Crystal record: KNa2SbO4 (I-42m)

This crystal was built from RbNa2SbO4 (I-42m; itself a constructed crystal) by replacing Rb by K.

r2SCAN: meta-GGA DFT (our DFT code), gave the structure
HSE06: hybrid DFT (VASP), at the r2SCAN geometry
PBEsol: plane-wave DFT (our DFT code), relaxed for itself

Computing times, on virtual CPUs of a shared AMD EPYC server
Method | k-points | One run
r2SCAN (our DFT code) | 5×5×5 | 32 s on 1 CPU
PBEsol (our DFT code) | 5×5×5 | 38 s on 1 CPU
TASK (VASP) | 5×5×5 | not given
r2SCAN+D3(BJ) (our DFT code) | 5×5×5 | 44 s on 1 CPU
HSE06 (VASP) | 3×3×3 | not given
RS-DDH (VASP) | 3×3×3 | not given
RPA@r2SCAN (VASP) | n/a | not given
HSE06+BSE (VASP) | 5×5×5 | not given
One run is the wall time to compute the 8-atom cell from scratch, at fixed geometry with those k-points, plus any analysis of its bands, orbitals and charges, which differs between methods. One run of RS-DDH (VASP) leaves out the run for its permittivity. The time of a method with +BSE in its name includes its semilocal bands and screening, but not the run whose gap it borrows. The RPA's time for a cell covers about twenty starts of its program, on the primitive cell and several k-meshes, which count as one run.

Spin-orbit coupling is left out of the properties listed below, though the crystal holds Sb.

The crystal is tetragonal (I-42m). Its primitive cell in extended XYZ format, in Å:
8
Lattice="2.9427 -2.9427 3.7338 -2.9427 2.9427 3.7338 -2.9427 -2.9427 -3.7338" pbc="T T T"
O -1.108 -1.108 2.684
O -1.108 1.108 4.784
O -1.834 -1.834 -1.05
O 1.108 -1.108 4.784
Na 0 -2.943 1.867
Na -2.943 0 1.867
K 0 0 0
Sb 0 0 3.734

K has 8 O at 2.80 to 3.11 Å; Na has 4 O at 2.29 Å; Sb has 4 O at 1.89 Å.

Property | Method and value
Band gap (eV) | r2SCAN gives 3.36, HSE06 gives 4.49, PBEsol gives 2.68
Formation energy (eV/atom) | r2SCAN gives −1.747, PBEsol gives −1.612
Volume per atom (Å³) | r2SCAN gives 16.17, PBEsol gives 16.30
Mean static permittivity | r2SCAN gives 6.8, PBEsol gives 7.7
Bulk modulus (GPa) | PBEsol gives 37
Harmonic-mean electron mass (m_e) | r2SCAN gives 0.472, PBEsol gives 0.454

In r2SCAN the gap is indirect; the valence edge is mainly O p. TASK in the program VASP disagrees on the harmonic-mean electron mass, giving 0.707 m_e. The hybrid RS-DDH in the program VASP disagrees on the band gap, giving 6.21 eV. Excitons were added by the Bethe-Salpeter equation (HSE06+BSE, in VASP), on PBEsol bands moved rigidly to the gap of HSE06. In tests, such excitons' binding energies lay up to 35% above those of published calculations. The ions are held still. In a polar crystal their screening weakens the real binding, at times severalfold if it is well under 1 eV. The equation's k-mesh and limited bands can put its refractive index 5% off, or 10% near the absorption edge. HSE06's gap is often 1 to 3 eV too narrow in a wide-gap crystal, and about 1 eV in a thin film, which puts the excitons too low by as much, and an index up to 15% too high. In HSE06+BSE, the lowest direct exciton's binding energy is 1.47 eV, the lowest bright exciton's energy is 3.56 eV and the mean refractive index at 589 nm is 1.85. The binding energy counts from the smallest direct gap, and that exciton is dark or weak. The cohesive energies that follow leave out zero-point motion and spin-orbit coupling. Auxiliary-field quantum Monte Carlo (AFQMC, in our DFT code with VASP) gives a cohesive energy of 3.87 ± 0.08 eV/atom at the r2SCAN geometry, while PBEsol gives 4.09, r2SCAN gives 3.82, Hartree-Fock gives 2.09 and the RPA on Hartree-Fock's orbitals gives 3.47.

At 0 K, r2SCAN finds no imaginary vibration at the zone centre. The RPA's numerical error is about 5 meV per atom in a crystal with a clear gap and 15 in one without, or at times three times that, so it doesn't resolve smaller differences. In RPA@r2SCAN (VASP), at the r2SCAN geometry, this crystal's formation energy from the elements is −1.805 eV/atom.